Relaxed structures from a DFT study of the coincidence interface of Ir(111) with Si-terminated 3C-SiC(111)

They can include metastable forms and reference structures, such as a clean host or a free molecule. Learned potentials proposed many of the starting structures, and made any amorphous part.

A slab (C36Ir72Si36), relaxed in r2SCAN with the first 30 atoms held:
144
Lattice="8.1561 4.7089 0 -8.1561 4.7089 0 0 0 34.2825" pbc="T T F"
Si -2.705 1.572 16.364
Si -0.006 3.129 16.364
Si -2.704 4.688 16.364
Si 2.733 4.688 16.364
Si -5.423 6.281 16.364
Si 0.014 6.281 16.364
Si -2.725 7.838 16.364
Si 2.712 7.838 16.364
Si 0.015 9.396 16.364
C -1.805 3.13 16.878
C 3.632 3.13 16.878
C 0.914 7.839 16.878
C 0.914 1.56 16.996
C -4.524 4.699 16.966
C 0.914 4.699 16.966
C 6.351 4.699 16.966
C -1.805 6.269 16.996
C 3.632 6.269 16.996
Ir -0.452 0.757 18.924
Ir -4.537 3.144 18.924
Ir 0.901 3.144 18.924
Ir -5.864 5.488 18.924
Ir -3.17 5.466 18.924
Ir -0.427 5.488 18.924
Ir 2.267 5.466 18.924
Ir 5.011 5.488 18.924
Ir -1.818 7.853 18.924
Ir -1.805 3.13 18.967
Ir 3.632 3.13 18.967
Ir 0.914 7.839 18.967
Ir 0.914 1.56 6.343
Ir 3.632 6.269 6.338
Ir -1.947 1.56 6.535
Ir -5.812 3.791 6.535
Ir 2.344 4.038 6.535
Ir -0.368 3.781 6.588
Ir 5.033 3.844 6.563
Ir -3.124 3.985 6.563
Ir -4.678 6.269 6.588
Ir 0.832 6.269 6.563
Ir -0.369 8.757 6.588
Ir -1.805 6.269 7.009
Si -2.664 1.56 8.784
Si -5.453 3.17 8.784
Si -0.013 3.166 8.81
Si 5.378 3.246 8.8
Si -2.779 4.583 8.8
Si 2.703 4.659 8.784
Si -5.388 6.269 8.81
Si 0.142 6.269 8.8
Si -0.014 9.372 8.81
C -1.805 6.269 9.246
C 0.914 1.56 9.396
C 3.632 6.269 9.376
C -1.803 3.116 9.498
C 3.62 3.135 9.498
C -4.536 4.694 9.5
C 0.925 4.691 9.5
C 6.353 4.713 9.5
C 0.925 7.847 9.498
Si 0.914 1.56 11.324
Si -1.805 6.269 11.296
Si 3.632 6.269 11.312
Si -1.809 3.121 11.355
Si 3.627 3.137 11.355
Si -4.529 4.691 11.358
Si 0.923 4.699 11.358
Si 6.347 4.708 11.358
Si 0.923 7.839 11.355
C -0.907 4.709 11.938
C -3.605 6.271 11.938
C -0.903 7.827 11.938
C -0.894 1.562 11.971
C -3.618 3.123 11.967
C 1.82 3.125 11.971
C -6.341 4.702 11.971
C 4.533 4.703 11.967
C 1.826 6.271 11.967
Si -0.905 4.707 13.843
Si -3.608 6.27 13.843
Si -0.902 7.829 13.843
Si -0.897 1.561 13.852
Si -3.619 3.124 13.851
Si 1.82 3.127 13.852
Si -6.338 4.701 13.852
Si 4.534 4.703 13.851
Si 1.825 6.271 13.851
C -5.42 3.13 14.469
C 0.015 3.133 14.462
C -2.716 4.708 14.462
C 2.721 4.708 14.469
C -5.431 6.26 14.462
C 0.002 6.26 14.462
C 5.44 6.26 14.469
C -2.701 7.838 14.462
C 0 9.413 14.462
Ir -3.173 2.337 21.137
Ir -0.434 2.341 21.137
Ir 2.264 2.337 21.137
Ir -7.245 4.711 21.137
Ir -4.524 4.699 21.077
Ir -1.807 4.711 21.137
Ir 0.914 4.699 21.077
Ir 3.63 4.711 21.137
Ir 6.351 4.699 21.077
Ir -3.153 7.05 21.137
Ir -0.455 7.046 21.137
Ir 2.285 7.05 21.137
Ir -1.805 1.559 23.339
Ir -5.882 3.915 23.339
Ir -3.165 3.915 23.339
Ir -0.445 3.915 23.339
Ir 2.272 3.915 23.339
Ir 4.993 3.915 23.339
Ir -4.524 6.268 23.339
Ir 0.914 6.268 23.339
Ir -0.446 8.624 23.339
Ir 0.914 1.56 23.368
Ir -1.805 6.269 23.368
Ir 3.632 6.269 23.368
Ir -0.448 0.775 25.557
Ir -4.522 3.131 25.557
Ir -1.805 3.13 25.562
Ir 0.915 3.131 25.557
Ir 3.632 3.13 25.562
Ir -5.882 5.482 25.557
Ir -3.167 5.484 25.557
Ir -0.445 5.482 25.557
Ir 2.271 5.484 25.557
Ir 4.993 5.482 25.557
Ir -1.804 7.84 25.557
Ir 0.914 7.839 25.562
Ir -3.163 2.347 27.73
Ir -0.448 2.345 27.73
Ir 2.275 2.347 27.73
Ir -7.242 4.697 27.73
Ir -4.524 4.699 27.727
Ir -1.804 4.697 27.73
Ir 0.914 4.699 27.727
Ir 3.633 4.697 27.73
Ir 6.351 4.699 27.727
Ir -3.167 7.054 27.73
Ir -0.444 7.056 27.73
Ir 2.271 7.054 27.73

A slab (C36Ir72Si36, net moment 6.6 μB), relaxed in r2SCAN with the first 30 atoms held:
144
Lattice="8.1561 4.7089 0 -8.1561 4.7089 0 0 0 34.2825" pbc="T T F"
Si -2.705 1.572 16.364
Si -0.006 3.129 16.364
Si -2.704 4.688 16.364
Si 2.734 4.688 16.364
Si -5.423 6.281 16.364
Si 0.014 6.281 16.364
Si -2.725 7.838 16.364
Si 2.712 7.838 16.364
Si 0.015 9.396 16.364
C -1.805 3.13 16.878
C 3.632 3.13 16.878
C 0.914 7.839 16.878
C 0.914 1.56 16.996
C -4.524 4.699 16.966
C 0.914 4.699 16.966
C 6.351 4.699 16.966
C -1.805 6.269 16.996
C 3.632 6.269 16.996
Ir -0.451 0.757 18.924
Ir -4.537 3.144 18.924
Ir 0.901 3.144 18.924
Ir -5.864 5.488 18.924
Ir -3.17 5.466 18.924
Ir -0.426 5.488 18.924
Ir 2.267 5.466 18.924
Ir 5.011 5.488 18.924
Ir -1.818 7.853 18.924
Ir -1.805 3.13 18.967
Ir 3.632 3.13 18.967
Ir 0.914 7.839 18.967
Ir 0.914 1.56 6.222
Ir 3.632 6.269 6.208
Ir -2.051 1.56 6.537
Ir -5.76 3.702 6.537
Ir 5.088 3.748 6.547
Ir -3.068 4.081 6.547
Ir 2.396 4.127 6.537
Ir 0.721 6.269 6.547
Ir -0.321 3.699 6.557
Ir -4.773 6.269 6.557
Ir -0.321 8.839 6.557
Ir -1.805 6.269 6.731
Si -2.667 1.56 8.798
Si -5.452 3.168 8.798
Si -0.013 3.166 8.808
Si 5.401 3.205 8.802
Si -2.755 4.624 8.802
Si 2.704 4.661 8.798
Si -5.388 6.269 8.808
Si 0.095 6.269 8.802
Si -0.014 9.372 8.808
C -1.805 6.269 9.322
C 0.914 1.56 9.381
C 3.632 6.269 9.371
C -1.803 3.124 9.49
C 3.626 3.131 9.49
C -4.53 4.698 9.492
C 0.918 4.695 9.492
C 6.353 4.705 9.492
C 0.918 7.843 9.49
Si 0.914 1.56 11.317
Si -1.805 6.269 11.308
Si 3.632 6.269 11.311
Si -1.806 3.126 11.354
Si 3.63 3.132 11.354
Si -4.526 4.697 11.357
Si 0.917 4.699 11.357
Si 6.35 4.703 11.357
Si 0.917 7.839 11.354
C -0.894 1.562 11.965
C -3.618 3.124 11.962
C 1.82 3.124 11.965
C -6.341 4.702 11.965
C -0.905 4.705 11.952
C 4.534 4.703 11.962
C -3.61 6.271 11.952
C 1.826 6.271 11.962
C -0.9 7.831 11.952
Si -0.895 1.561 13.85
Si -3.618 3.125 13.849
Si 1.82 3.126 13.85
Si -6.339 4.701 13.85
Si -0.903 4.704 13.846
Si 4.535 4.703 13.849
Si -3.611 6.27 13.846
Si 1.825 6.27 13.849
Si -0.901 7.833 13.846
C -5.42 3.13 14.467
C 0.017 3.131 14.464
C -2.716 4.708 14.464
C 2.721 4.708 14.467
C -5.433 6.26 14.464
C 0.003 6.26 14.464
C 5.44 6.26 14.467
C -2.701 7.839 14.464
C 0.001 9.415 14.464
Ir -3.173 2.337 21.137
Ir -0.434 2.341 21.137
Ir 2.264 2.337 21.137
Ir -7.245 4.711 21.137
Ir -4.524 4.699 21.077
Ir -1.807 4.711 21.137
Ir 0.914 4.699 21.077
Ir 3.63 4.711 21.137
Ir 6.351 4.699 21.077
Ir -3.153 7.05 21.137
Ir -0.455 7.046 21.137
Ir 2.285 7.05 21.137
Ir -1.805 1.559 23.339
Ir -5.882 3.915 23.339
Ir -3.165 3.915 23.339
Ir -0.445 3.915 23.339
Ir 2.273 3.915 23.339
Ir 4.993 3.915 23.339
Ir -4.524 6.268 23.339
Ir 0.914 6.268 23.339
Ir -0.446 8.624 23.339
Ir 0.914 1.56 23.368
Ir -1.805 6.269 23.368
Ir 3.632 6.269 23.368
Ir -0.448 0.775 25.557
Ir -4.522 3.132 25.557
Ir -1.805 3.13 25.562
Ir 0.915 3.131 25.557
Ir 3.632 3.13 25.562
Ir -5.882 5.482 25.557
Ir -3.166 5.484 25.557
Ir -0.445 5.482 25.557
Ir 2.271 5.484 25.557
Ir 4.993 5.482 25.557
Ir -1.804 7.84 25.557
Ir 0.914 7.839 25.562
Ir -3.163 2.347 27.73
Ir -0.448 2.345 27.73
Ir 2.275 2.347 27.73
Ir -7.242 4.697 27.73
Ir -4.524 4.699 27.727
Ir -1.804 4.697 27.73
Ir 0.914 4.699 27.727
Ir 3.633 4.697 27.73
Ir 6.351 4.699 27.727
Ir -3.167 7.054 27.73
Ir -0.444 7.056 27.73
Ir 2.271 7.054 27.73
